Relaxed surfaces of AuInGa14O24 (P1)

Miller indices refer to the conventional cell with roughly a = 7.6 Å, b = 7.7 Å, c = 8.5 Å, alpha = 72.4°, beta = 75.7°, gamma = 66.8°. A slab's termination, or an adsorbate's site, needn't be the most stable one. Unless it was free, the lattice is the bulk crystal's, which may come from another functional.

A (110) slab (2 Au, 28 Ga, 2 In and 48 O atoms), relaxed in r2SCAN with the first 32 atoms held:
80
Lattice="8.4347 0 0 -0.4543 8.4255 0 0 0 25.0048" pbc="T T F"
Ga 6.106 4.297 10.466
Ga 3.883 6.448 10.506
Ga 2.155 0.093 10.552
Ga -0.071 2.231 10.652
Ga 0.762 5.333 11.334
Ga 5.187 1.127 11.406
O 3.272 1.27 11.411
Ga 2.981 3.203 11.364
O 7.242 5.454 11.375
Au 6.976 7.451 11.397
O 5.068 3.167 11.524
O 1.037 3.417 11.514
O 2.804 5.288 11.493
O 4.955 7.599 11.497
O 7.236 1.065 11.647
O 0.593 7.372 11.555
O 3.247 3.263 13.358
O 0.742 5.602 13.382
O 0.921 1.045 13.543
O 5.35 1.255 13.481
O 7.113 3.136 13.571
Ga 5.22 3.327 13.639
O 5.054 5.261 13.648
O 2.63 7.517 13.61
Ga 7.409 1.214 13.747
In 2.923 5.42 13.71
Ga 0.694 7.568 13.76
O 7.171 7.696 13.921
Ga 2.071 2.194 14.384
Ga -0.23 4.361 14.41
Ga 4.254 0.159 14.54
Ga 6.053 6.437 14.653
O 0.963 7.401 7.15
O 7.265 1.422 7.164
O 6.954 5.163 7.336
O 4.725 7.292 7.321
O 3.092 0.957 7.438
O 0.727 3.203 7.416
O 3.063 5.437 7.441
In 0.923 1.047 7.531
O 5.207 3.406 7.507
Ga 7.19 3.271 7.628
Ga 4.992 5.338 7.631
Ga 2.822 7.411 7.586
Ga 6.287 0.135 8.121
Ga -0.264 6.343 8.104
Ga 1.903 4.295 8.334
Ga 4.129 2.17 8.375
O 7.212 7.667 8.838
O 5.287 1.111 9.391
O 3.025 3.264 9.416
O 0.783 5.388 9.35
O 5.049 5.442 9.538
O 2.743 7.445 9.517
O 7.241 3.199 9.567
O 1.006 1.169 9.655
O 1.095 3.452 15.202
O 3.173 1.252 15.525
O 7.2 5.362 15.581
O 4.876 7.517 15.557
O 5.129 3.3 15.721
O 7.418 1.3 15.751
O 0.755 7.512 15.789
O 2.928 5.423 15.874
Ga 0.05 0.166 16.74
Ga 6.266 2.291 16.779
Ga 4.055 4.34 16.821
Ga 1.82 6.475 16.883
Ga 3.199 1.184 17.415
Ga 4.922 7.537 17.444
Ga 7.131 5.453 17.457
O 6.89 7.409 17.64
O 5.154 1.074 17.662
O 1.226 1.288 17.724
O 5.185 5.562 17.692
O 2.967 7.683 17.738
O 2.986 3.119 17.797
Au 0.939 3.312 17.781
O 7.331 3.495 17.781
O 0.642 5.347 17.84
